Relaxed structures from a DFT study of the aqueous cleavage of the Ge-S bond of GeH2(OH)-SGeH3 (a cluster model of GeS2) by HBr; 3 further explicit waters, its parts already together

They can include metastable forms and fragments. Learned potentials proposed many of the starting structures.

The reactants' complex (1 Br, 2 Ge, 13 H, 4 O and 1 S atoms, singlet), relaxed in B3LYP-D4 in a continuum of water:
21
pbc="F F F"
O 0.005 0.54 1.773
Ge -1.626 -0.252 1.992
S -2.493 -0.8 -0.008
Ge -0.888 -2.21 -0.799
Br 2.623 -1.374 1.724
O 2.715 0.582 -0.909
O -1.316 1.685 -1.848
O 0.667 1.973 -0.22
H 0.759 -0.107 1.808
H -1.386 -1.51 2.831
H -2.53 0.831 2.58
H 0.327 -1.371 -1.214
H -1.559 -2.885 -2.003
H -0.549 -3.206 0.318
H -1.789 0.959 -1.387
H 1.498 1.471 -0.556
H 3.547 1.081 -0.91
H 2.788 -0.044 -0.145
H -1.069 1.316 -2.711
H -0.07 1.884 -0.922
H 0.348 1.436 0.604

The products' complex (1 Br, 2 Ge, 13 H, 4 O and 1 S atoms, singlet), relaxed in B3LYP-D4 in a continuum of water:
21
pbc="F F F"
O -1.704 -0.3 1.417
Ge -2.83 0.283 0.153
S 0.641 2.675 -1.337
Ge 1.739 0.93 -2.297
Br -2.005 -0.524 -1.926
O -0.266 -2.624 1.104
O 2.073 -1.184 1.322
O 0.571 1.11 1.629
H 1.193 0.349 1.508
H -4.164 -0.421 0.379
H -2.791 1.808 0.046
H 1.495 -0.335 -1.465
H 1.219 0.773 -3.733
H 3.209 1.369 -2.257
H 1.288 -1.78 1.229
H -0.597 2.213 -1.61
H -0.877 -1.858 1.232
H -0.434 -3.212 1.856
H 2.483 -1.177 0.444
H 0.646 1.629 0.803
H -0.891 0.277 1.502

An intermediate (1 Br, 2 Ge, 13 H, 4 O and 1 S atoms, singlet), relaxed in B3LYP-D4 in a continuum of water:
21
pbc="F F F"
O -0.079 -1.674 -0.498
Ge -0.865 -0.017 -1.205
S 0.513 1.51 -0.35
Ge -0.788 2.285 1.342
Br 3.457 -1.962 2.002
O 2.408 -2.133 -1.1
O 0.182 -1.725 2.089
O -2.221 1.783 -2.259
H 0.877 -1.853 -0.801
H -2.205 -0.184 -0.503
H -0.607 -0.333 -2.669
H -2.091 2.833 0.738
H -1.073 1.136 2.321
H 0.062 3.389 1.984
H 1.168 -1.76 2.167
H 2.797 -1.404 -1.611
H -0.042 -1.702 0.52
H 2.823 -2.067 -0.204
H -0.069 -0.858 2.447
H -2.561 2.383 -1.574
H -1.687 2.352 -2.837

A reactant or product on its own (1 Br, 1 Ge, 3 H and 1 O atoms, singlet), relaxed in B3LYP-D4 in a continuum of water:
6
pbc="F F F"
O 0.601 -1.17 0.574
Ge -0.232 0.102 -0.386
Br 0.903 2.14 0.047
H 0.362 -1.137 1.515
H -1.667 0.311 0.098
H 0.032 -0.246 -1.847
